Relaxed surfaces of ReBr3 (P21/m)

Miller indices refer to the conventional cell with roughly a = 8.6 Å, b = 10.9 Å, c = 8.1 Å, beta = 109.7°. A slab's termination, or an adsorbate's site, needn't be the most stable one. Unless it was free, the lattice is the bulk crystal's, which may come from another functional.

A (10-1) slab (36 Br and 12 Re atoms), relaxed in r2SCAN+rVV10:
48
Lattice="10.6966 0 0 0 9.6037 0 0 0 28.3214" pbc="T T F"
Br 8.022 3.45 7.19
Br 0.989 8.343 8.741
Br 4.359 8.343 8.741
Br 2.674 5.218 8.763
Br 5.462 2.347 9.277
Br 10.583 2.347 9.277
Re 8.022 2.416 9.345
Br 6.323 5.767 9.483
Br 9.722 5.767 9.483
Br 8.022 0.153 10.083
Re 1.453 6.699 10.453
Re 3.895 6.699 10.453
Re 6.801 3.742 10.937
Re 9.244 3.742 10.937
Br 2.674 0.679 11.409
Br 0.982 4.662 11.889
Br 4.367 4.662 11.889
Re 2.674 7.996 12.066
Br 0.119 8.056 12.149
Br 5.229 8.056 12.149
Br 8.022 5.249 12.607
Br 6.341 2.13 12.679
Br 9.704 2.13 12.679
Br 2.674 6.855 14.168
Br 8.022 8.781 14.153
Br 0.993 3.903 15.643
Br 4.355 3.903 15.643
Br 2.674 0.784 15.715
Br 5.467 7.58 16.172
Br 10.577 7.58 16.172
Re 8.022 7.64 16.255
Br 6.33 1.371 16.433
Br 9.715 1.371 16.433
Br 8.022 5.354 16.912
Re 1.453 2.291 17.384
Re 3.895 2.291 17.384
Re 6.802 8.938 17.869
Re 9.243 8.938 17.869
Br 2.674 5.88 18.238
Br 0.975 0.266 18.838
Br 4.373 0.266 18.838
Re 2.674 3.617 18.977
Br 0.113 3.686 19.045
Br 5.235 3.686 19.045
Br 8.022 0.815 19.558
Br 6.338 7.294 19.581
Br 9.707 7.294 19.581
Br 2.674 2.583 21.131

A (10-1) slab with CO added as an adsorbate (36 Br, 1 C, 1 O and 12 Re atoms), relaxed in r2SCAN+rVV10 with the first 25 atoms held:
50
Lattice="0 9.6037 0 -10.6966 0 0 0 0 28.3214" pbc="T T F"
Br -2.674 3.45 5.94
Br -8.022 5.218 7.513
Br -9.707 8.343 7.491
Br -6.338 8.343 7.491
Br -5.235 2.347 8.027
Br -0.113 2.347 8.027
Re -2.674 2.416 8.095
Br -4.373 5.767 8.233
Br -0.975 5.767 8.233
Br -2.674 0.153 8.833
Re -9.243 6.699 9.203
Re -6.802 6.699 9.203
Re -3.895 3.742 9.687
Re -1.453 3.742 9.687
Br -8.022 0.679 10.159
Br -9.715 4.662 10.639
Br -6.33 4.662 10.639
Re -8.022 7.996 10.816
Br -10.577 8.056 10.899
Br -5.467 8.056 10.899
Br -4.355 2.13 11.429
Br -0.993 2.13 11.429
Br -2.674 5.249 11.357
Br -8.022 6.855 12.918
Br -2.674 8.781 12.903
Br -9.707 3.878 14.398
Br -6.335 3.879 14.398
Br -8.021 0.784 14.491
Br -5.225 7.583 14.916
Br -0.12 7.583 14.916
Re -2.673 7.639 15.003
Br -4.349 1.369 15.192
Br -0.995 1.368 15.193
Br -2.672 5.35 15.659
Re -9.233 2.299 16.156
Re -6.809 2.3 16.155
Re -3.892 8.937 16.617
Re -1.453 8.937 16.617
Br -8.021 5.867 16.659
Br -9.726 0.272 17.586
Br -6.315 0.273 17.585
Br -10.577 3.704 17.805
Re -8.02 3.681 17.778
Br -5.462 3.704 17.802
Br -2.672 0.806 18.316
Br -4.368 7.288 18.331
Br -0.976 7.289 18.331
C -8.012 5.109 19.406
Br -8.019 2.261 19.809
O -8.002 5.862 20.244

A (10-1) slab with CO added as an adsorbate (36 Br, 1 C, 1 O and 12 Re atoms), relaxed in r2SCAN+rVV10 with the first 25 atoms held:
50
Lattice="0 9.6037 0 -10.6966 0 0 0 0 28.3214" pbc="T T F"
Br -2.674 3.45 5.94
Br -8.022 5.218 7.513
Br -9.707 8.343 7.491
Br -6.338 8.343 7.491
Br -5.235 2.347 8.027
Br -0.113 2.347 8.027
Re -2.674 2.416 8.095
Br -4.373 5.767 8.233
Br -0.975 5.767 8.233
Br -2.674 0.153 8.833
Re -9.243 6.699 9.203
Re -6.802 6.699 9.203
Re -3.895 3.742 9.687
Re -1.453 3.742 9.687
Br -8.022 0.679 10.159
Br -9.715 4.662 10.639
Br -6.33 4.662 10.639
Re -8.022 7.996 10.816
Br -10.577 8.056 10.899
Br -5.467 8.056 10.899
Br -4.355 2.13 11.429
Br -0.993 2.13 11.429
Br -2.674 5.249 11.357
Br -8.022 6.855 12.918
Br -2.674 8.781 12.903
Br -9.704 3.896 14.362
Br -6.34 3.895 14.363
Br -8.023 0.777 14.46
Br -5.228 7.584 14.926
Br -0.119 7.586 14.926
Re -2.673 7.646 15.009
Br -4.365 1.374 15.176
Br -0.984 1.375 15.175
Br -2.673 5.36 15.668
Re -9.244 2.299 16.116
Re -6.802 2.298 16.117
Re -3.894 8.948 16.62
Re -1.453 8.949 16.62
Br -8.022 5.885 16.912
Br -9.725 0.287 17.589
Br -6.322 0.283 17.587
Re -8.023 3.639 17.696
Br -10.583 3.709 17.764
Br -5.463 3.707 17.767
Br -2.674 0.83 18.305
Br -4.362 7.309 18.338
Br -0.983 7.31 18.338
Br -8.026 2.623 19.858
O -7.984 6.989 20.283
C -8.045 8.103 20.448

A (10-1) slab (36 Br and 12 Re atoms), relaxed in HSE06+D4 with the first 25 atoms held:
48
Lattice="0 9.6037 0 -10.6966 0 0 0 0 28.3214" pbc="T T F"
Br -2.674 3.45 5.94
Br -8.022 5.218 7.513
Br -9.707 8.343 7.491
Br -6.338 8.343 7.491
Br -5.235 2.347 8.027
Br -0.113 2.347 8.027
Re -2.674 2.416 8.095
Br -4.373 5.767 8.233
Br -0.975 5.767 8.233
Br -2.674 0.153 8.833
Re -9.243 6.699 9.203
Re -6.802 6.699 9.203
Re -3.895 3.742 9.687
Re -1.453 3.742 9.687
Br -8.022 0.679 10.159
Br -9.715 4.662 10.639
Br -6.33 4.662 10.639
Re -8.022 7.996 10.816
Br -10.577 8.056 10.899
Br -5.467 8.056 10.899
Br -4.355 2.13 11.429
Br -0.993 2.13 11.429
Br -2.674 5.249 11.357
Br -8.022 6.855 12.918
Br -2.674 8.781 12.903
Br -8.022 0.785 14.442
Br -9.695 3.88 14.363
Br -6.35 3.88 14.363
Br -5.212 7.595 14.92
Br -0.136 7.595 14.92
Re -2.674 7.659 15
Br -4.376 1.373 15.158
Br -0.972 1.373 15.158
Br -2.674 5.392 15.675
Re -9.237 2.28 16.098
Re -6.808 2.28 16.098
Re -3.888 8.96 16.592
Re -1.46 8.96 16.592
Br -8.022 5.843 16.94
Br -9.728 0.268 17.542
Br -6.317 0.268 17.542
Re -8.022 3.595 17.682
Br -10.567 3.67 17.745
Br -5.478 3.67 17.745
Br -2.674 0.838 18.259
Br -4.35 7.336 18.31
Br -0.999 7.336 18.31
Br -8.022 2.56 19.826

A (10-1) slab with CO added as an adsorbate (36 Br, 1 C, 1 O and 12 Re atoms), relaxed in HSE06+D4 with the first 25 atoms held:
50
Lattice="0 9.6037 0 -10.6966 0 0 0 0 28.3214" pbc="T T F"
Br -2.674 3.45 5.94
Br -8.022 5.218 7.513
Br -9.707 8.343 7.491
Br -6.338 8.343 7.491
Br -5.235 2.347 8.027
Br -0.113 2.347 8.027
Re -2.674 2.416 8.095
Br -4.373 5.767 8.233
Br -0.975 5.767 8.233
Br -2.674 0.153 8.833
Re -9.243 6.699 9.203
Re -6.802 6.699 9.203
Re -3.895 3.742 9.687
Re -1.453 3.742 9.687
Br -8.022 0.679 10.159
Br -9.715 4.662 10.639
Br -6.33 4.662 10.639
Re -8.022 7.996 10.816
Br -10.577 8.056 10.899
Br -5.467 8.056 10.899
Br -4.355 2.13 11.429
Br -0.993 2.13 11.429
Br -2.674 5.249 11.357
Br -8.022 6.855 12.918
Br -2.674 8.781 12.903
Br -9.7 3.842 14.383
Br -6.345 3.838 14.377
Br -8.025 0.768 14.464
Br -5.206 7.58 14.904
Br -0.138 7.586 14.904
Re -2.672 7.643 14.991
Br -4.357 1.353 15.174
Br -0.993 1.358 15.179
Br -2.669 5.366 15.641
Re -9.227 2.265 16.124
Re -6.816 2.262 16.121
Br -8.018 5.808 16.636
Re -3.887 8.935 16.59
Re -1.461 8.937 16.591
Br -9.732 0.246 17.539
Br -6.313 0.242 17.535
Re -8.016 3.629 17.733
Br -10.556 3.662 17.77
Br -5.476 3.657 17.76
Br -2.675 0.797 18.276
Br -4.359 7.296 18.298
Br -0.986 7.298 18.298
C -7.995 5.056 19.375
Br -8.015 2.213 19.753
O -7.978 5.802 20.211
